Relaxed point defects in ZnSnF4 (C2/c)

Each is one defect in a periodic cell, named by the atoms that it adds and removes. Nearby atoms may have rearranged, and its site needn't be the most stable one. Unless it was free, the lattice is the bulk crystal's, which may come from another functional.

Sn in place of one F atom (F39Sn11Zn10, charge -1), loosely relaxed in r2SCAN:
60
Lattice="6.2321 -7.486 0.0003 -7.9222 -2.4953 5.1393 -4.542 -7.486 -5.1398" pbc="T T T"
Sn 1.032 -13.876 -4.136
F -1.185 -10.456 -3.38
F -1.112 -15.274 -3.321
F 1.999 -11.726 -2.778
F -4.22 -9.789 -2.65
Zn -2.228 -13.728 -2.565
Zn 3.922 -11.096 -2.529
Zn -2.11 -9.013 -2.519
F -0.335 -12.914 -2.414
F -6.666 -10.363 -2.402
F -0.055 -8.078 -2.234
Sn -3.202 -6.834 -2.197
F -3.219 -12.205 -1.764
F 2.896 -9.491 -1.843
Sn -5.728 -13.586 -1.252
Sn 0.454 -11.214 -1.267
Sn -5.786 -8.734 -1.334
Sn 0.656 -6.267 -1.171
F 3.709 -7.113 -0.925
F -2.069 -14.668 -0.759
F -8.434 -12.046 -0.811
F -1.948 -9.837 -0.704
F -1.918 -4.204 -0.65
F -4.982 -15.31 -0.233
F -4.999 -10.394 -0.191
F 1.167 -2.916 -0.205
Zn -9.365 -8.734 -0.138
Zn -3.1 -11.281 0.015
Zn 3.164 -8.774 0.014
F 1.304 -7.907 0.018
F -5.121 -5.345 0.029
F -7.4 -14.304 0.091
F -7.503 -9.567 0.145
Zn -3.047 -6.087 0.116
F -1.271 -12.179 0.213
F -10.446 -10.377 0.198
F -1.02 -6.983 0.342
F -1.144 -1.916 0.309
F 2.126 -5.334 0.747
F -4.044 -2.878 0.723
F -4.135 -12.836 0.759
F -4.139 -7.796 0.774
Sn -0.486 -3.83 1.176
Sn -6.606 -11.282 1.287
Sn -6.677 -6.314 1.329
Sn -0.426 -8.775 1.376
F -2.992 -10.302 1.753
F -9.574 -8.014 1.867
F -2.928 -5.281 1.852
F -5.864 -9.486 2.221
F -5.878 -4.587 2.44
Zn -3.952 -8.709 2.494
F 0.444 -7.093 2.475
Zn -4 -3.714 2.548
F -8.32 -5.435 2.689
F -2.056 -7.84 2.751
F -4.907 -2.015 3.12
F -4.999 -7.114 3.312
Sn -7.441 -3.589 3.869
Zn -4.809 -6.195 5.052

Sn in place of one F atom (F39Sn11Zn10, charge -3), loosely relaxed in r2SCAN:
60
Lattice="6.2321 -7.486 0.0003 -7.9222 -2.4953 5.1393 -4.542 -7.486 -5.1398" pbc="T T T"
Sn 1.174 -13.66 -3.997
F -1.161 -15.268 -3.417
F -1.231 -10.418 -3.421
F 1.614 -11.599 -2.995
F -4.098 -9.669 -2.715
Zn -2.228 -13.748 -2.631
Zn -2.131 -8.905 -2.612
F -6.592 -10.453 -2.489
Zn -2.424 -3.875 -2.524
F -0.359 -12.929 -2.28
F 0.017 -8.407 -2.241
Sn -2.903 -6.576 -2.194
F -3.235 -12.255 -1.708
F 2.925 -9.714 -1.734
Sn -5.801 -13.597 -1.386
Sn -0.079 -6.366 -1.389
Sn -5.348 -8.386 -1.265
Sn 0.331 -11.17 -1.207
F -1.991 -14.698 -0.924
F 3.973 -7.233 -0.886
F -8.438 -12.064 -0.8
F -2.022 -9.846 -0.813
F -1.865 -4.173 -0.441
F -4.905 -10.306 -0.276
F -4.958 -15.254 -0.246
F 1.168 -2.912 -0.227
F -7.459 -14.357 -0.099
Zn -9.325 -8.693 -0.121
Zn -3.132 -11.299 0.039
Zn 3.126 -8.773 0.018
F 1.211 -7.964 0.025
F -5.134 -5.311 0.015
F -10.401 -10.404 0.212
Zn -3.22 -6.185 0.195
F -1.332 -12.195 0.293
F -7.611 -9.631 0.325
F -1.102 -1.886 0.342
F -1.132 -7.092 0.465
F -4.193 -7.924 0.785
F 2.217 -5.292 0.801
F -4.094 -2.875 0.788
F -4.198 -12.777 0.875
Sn -6.536 -11.289 1.141
Sn -0.516 -3.802 1.267
Sn -0.261 -8.863 1.389
F -8.881 -7.43 1.436
Sn -6.824 -6.373 1.432
F -2.969 -10.29 1.742
F -3.025 -5.389 1.925
F -5.803 -9.637 2.234
F 0.426 -7.121 2.462
F -5.897 -4.501 2.489
Zn -3.995 -8.766 2.578
Zn -3.954 -3.683 2.602
F -2.07 -7.887 2.776
F -8.346 -5.393 2.795
F -4.894 -1.981 3.138
F -4.958 -7.137 3.276
Sn -7.485 -3.615 3.892
Zn -4.87 -6.226 5.021

Sn in place of one F atom (F39Sn11Zn10, charge +2, atomic moments summing to 0.7 μB), relaxed in r2SCAN:
60
Lattice="6.2321 -7.486 0.0003 -7.9222 -2.4953 5.1393 -4.542 -7.486 -5.1398" pbc="T T T"
Sn 1.181 -13.733 -3.884
F -1.249 -15.244 -3.36
F -1.619 -10.414 -3.443
F 2.037 -12.09 -2.779
F -4.146 -9.507 -2.728
Zn -2.282 -13.708 -2.6
Zn -2.316 -8.59 -2.645
F -0.484 -12.719 -2.472
Zn 3.821 -11.217 -2.469
F -0.424 -7.922 -2.41
F -6.488 -10.345 -2.29
Sn 0.006 -10.603 -2.009
F -3.307 -12.19 -1.765
F 2.885 -9.679 -1.66
F -3.31 -7.181 -1.697
Sn -5.783 -13.672 -1.287
Sn -5.576 -8.56 -1.277
Sn 0.594 -6.277 -1.201
F -1.871 -9.828 -0.963
F -2.16 -14.62 -0.715
F -2.094 -4.711 -0.742
F -8.391 -12.149 -0.622
F 1.171 -2.992 -0.299
F -5.071 -15.409 -0.185
F -4.865 -10.277 -0.181
F 1.265 -8.016 -0.159
Zn -9.435 -8.809 -0.065
Zn -3.053 -11.295 0
Zn 3.197 -8.674 0.019
Zn -2.94 -6.359 0.128
F -7.509 -14.538 0.165
F -7.455 -9.505 0.204
F -1.117 -7.154 0.224
Sn -5.017 -4.583 0.167
F -1.17 -2.067 0.178
F -1.297 -12.288 0.291
F -10.464 -10.31 0.704
F -4.039 -7.903 0.737
F 1.989 -5.432 0.68
F -4.19 -12.732 0.885
F -3.886 -2.924 0.92
Sn -6.491 -11.252 1.111
Sn -7.309 -6.739 1.21
Sn -0.412 -3.777 1.317
Sn -0.38 -8.847 1.413
F -2.814 -10.296 1.712
F -9.225 -7.719 1.673
F -2.833 -5.3 1.921
F -5.633 -4.487 2.21
F -5.788 -9.694 2.424
F 0.393 -7.099 2.449
Zn -3.902 -8.784 2.527
F -2.018 -7.897 2.72
F -8.373 -5.487 2.738
Zn -3.782 -3.668 2.869
F -4.991 -7.314 3.323
F -4.935 -2.103 3.292
Sn -7.55 -3.757 3.805
F -3.64 -9.69 4.311
Zn -4.888 -6.33 5.001

Sn in place of one F atom (F39Sn11Zn10, charge -2, atomic moments summing to 0.6 μB), loosely relaxed in r2SCAN:
60
Lattice="6.2321 -7.486 0.0003 -7.9222 -2.4953 5.1393 -4.542 -7.486 -5.1398" pbc="T T T"
Sn 1.251 -13.558 -3.847
F -1.109 -15.261 -3.431
F -1.289 -10.376 -3.411
F 1.541 -11.555 -2.987
Zn -2.248 -13.753 -2.65
F -4.121 -9.618 -2.701
Zn -2.227 -8.824 -2.629
Zn -2.33 -3.816 -2.503
F -6.668 -10.357 -2.4
F -0.434 -12.87 -2.314
F -0.009 -8.383 -2.166
Sn -2.676 -6.414 -2.16
F 2.936 -9.657 -1.765
F -3.281 -12.334 -1.663
Sn -5.817 -13.617 -1.423
Sn -5.914 -8.634 -1.319
Sn 0.328 -6.429 -1.318
Sn 0.223 -11.136 -1.149
F -8.102 -7.381 -1.059
F -8.367 -12.135 -0.832
F -2.043 -9.852 -0.848
F 4.117 -7.195 -0.833
F -1.691 -4.108 -0.458
F -4.994 -15.307 -0.274
F -5.017 -10.374 -0.244
F 1.146 -2.95 -0.232
F -7.485 -14.53 -0.077
Zn -9.339 -8.737 -0.093
Zn -3.175 -11.254 0.019
Zn 3.212 -8.792 0.002
F 1.333 -7.9 -0.004
F -5.207 -5.312 0.014
F -7.457 -9.57 0.188
Zn -3.38 -6.307 0.178
F -1.379 -12.205 0.26
F -10.333 -10.486 0.27
F -1.032 -7.116 0.335
F -1.055 -1.844 0.373
F 2.104 -5.286 0.788
F -4.047 -2.856 0.784
F -4.305 -12.679 0.901
F -4.296 -7.92 0.862
Sn -6.476 -11.411 1.234
F -8.881 -7.283 1.226
Sn -0.423 -3.803 1.233
Sn -0.317 -8.858 1.375
Sn -6.823 -6.344 1.452
F -2.954 -10.258 1.726
F -3.011 -5.388 1.86
F -5.816 -9.675 2.369
F 0.414 -7.13 2.449
F -5.908 -4.498 2.498
Zn -3.976 -8.763 2.602
Zn -3.994 -3.737 2.565
F -2.044 -7.879 2.677
F -8.355 -5.306 2.766
F -4.93 -2.035 3.17
F -4.994 -7.184 3.359
Sn -7.472 -3.587 3.922
Zn -4.846 -6.211 5.063

Sn in place of one Zn atom (F40Sn11Zn9, charge +2), loosely relaxed in r2SCAN:
60
Lattice="6.2321 -7.486 0.0003 -7.9222 -2.4953 5.1393 -4.542 -7.486 -5.1398" pbc="T T T"
Sn 0.987 -13.784 -3.863
F -1.242 -15.142 -3.4
F -1.225 -10.306 -3.377
F -4.083 -9.585 -2.751
Zn -2.386 -13.658 -2.672
F 1.985 -12.07 -2.732
Zn 3.864 -11.19 -2.506
Zn -2.158 -8.805 -2.474
F -0.459 -12.873 -2.396
F -6.525 -10.382 -2.411
F -0.317 -7.907 -2.348
F -3.317 -12.152 -1.772
F 2.851 -9.558 -1.802
F -3.295 -7.317 -1.745
Sn -6.015 -13.575 -1.445
Sn -5.517 -8.677 -1.283
Sn 0.369 -11.218 -1.224
Sn 0.475 -6.174 -1.241
F -8.244 -12.166 -0.871
F -2.241 -14.629 -0.799
F 4.157 -7.142 -0.772
F -2.139 -4.673 -0.814
F -2.063 -9.72 -0.696
F -4.945 -15.458 -0.256
F 1.187 -2.841 -0.203
F -4.963 -10.38 -0.118
F 1.216 -7.871 -0.137
F -4.979 -5.423 -0.134
Zn -3.086 -11.333 0.042
Sn -9.35 -8.728 -0.001
Zn 3.085 -8.709 0.041
Zn -3.09 -6.266 -0.046
F -7.501 -14.575 0.114
F -1.214 -7.097 0.132
F -1.256 -2.061 0.127
F -1.187 -12.135 0.193
F -7.518 -9.492 0.255
F 2.063 -5.254 0.689
F -10.219 -10.321 0.796
F -4.155 -7.833 0.766
F -4.092 -2.815 0.814
F -4.22 -12.788 0.868
Sn -0.465 -8.799 1.234
Sn -0.371 -3.75 1.223
Sn -6.444 -11.377 1.443
Sn -6.45 -6.309 1.398
F -9.279 -7.851 1.772
F -2.85 -5.414 1.797
F -2.949 -10.392 1.855
F 0.318 -7.066 2.342
F -5.821 -9.564 2.435
F -5.805 -4.548 2.387
Zn -3.86 -3.779 2.508
Zn -3.955 -8.738 2.563
F -2.096 -7.902 2.697
F -8.343 -5.433 2.745
F -4.965 -7.081 3.275
F -4.874 -2.126 3.366
Sn -7.703 -3.67 3.731
Zn -4.841 -6.137 5.088

Sn in place of one Zn atom (F40Sn11Zn9, charge +1, atomic moments summing to 0.9 μB), loosely relaxed in r2SCAN:
60
Lattice="6.2321 -7.486 0.0003 -7.9222 -2.4953 5.1393 -4.542 -7.486 -5.1398" pbc="T T T"
Sn 1.06 -13.771 -3.871
F -1.245 -15.173 -3.413
F -1.232 -10.32 -3.365
F 1.999 -12.062 -2.733
F -4.112 -9.605 -2.736
Zn -2.339 -13.66 -2.636
Zn 3.88 -11.198 -2.505
Zn -2.192 -8.787 -2.503
F -0.423 -12.849 -2.409
F -6.543 -10.393 -2.415
F -0.326 -7.896 -2.385
F -3.311 -12.134 -1.782
F 2.9 -9.564 -1.803
F -3.294 -7.281 -1.727
Sn -5.983 -13.604 -1.379
Sn 0.395 -11.187 -1.255
Sn -5.597 -8.691 -1.28
Sn 0.434 -6.186 -1.257
F -8.297 -12.164 -0.857
F -2.09 -14.543 -0.821
F 4.178 -7.146 -0.78
F -2.152 -4.638 -0.754
F -2.054 -9.704 -0.731
F -5.113 -15.376 -0.222
F -5 -5.426 -0.155
F 1.169 -2.886 -0.206
F -4.93 -10.389 -0.132
F 1.215 -7.884 -0.149
Zn -3.061 -11.311 0.028
Sn -9.347 -8.733 -0.001
Zn 3.1 -8.715 0.026
Zn -3.099 -6.258 -0.023
F -7.532 -14.568 0.125
F -1.211 -7.083 0.145
F -1.233 -2.062 0.149
F -1.167 -12.093 0.197
F -7.35 -9.577 0.214
F 2.057 -5.27 0.725
F -10.37 -10.41 0.816
F -4.177 -7.829 0.774
F -4.082 -2.848 0.752
F -4.17 -12.79 0.85
Sn -0.423 -8.784 1.253
Sn -0.395 -3.781 1.257
Sn -6.483 -11.349 1.373
Sn -6.511 -6.294 1.361
F -2.933 -10.357 1.831
F -2.901 -5.406 1.801
F -9.246 -7.824 1.914
F -5.818 -9.586 2.443
F 0.336 -7.071 2.381
F -5.823 -4.573 2.388
Zn -3.885 -3.773 2.501
Zn -3.957 -8.738 2.563
F -2.1 -7.883 2.687
F -8.334 -5.412 2.745
F -4.91 -2.156 3.222
F -4.985 -7.118 3.301
Sn -7.643 -3.689 3.768
Zn -4.859 -6.161 5.104
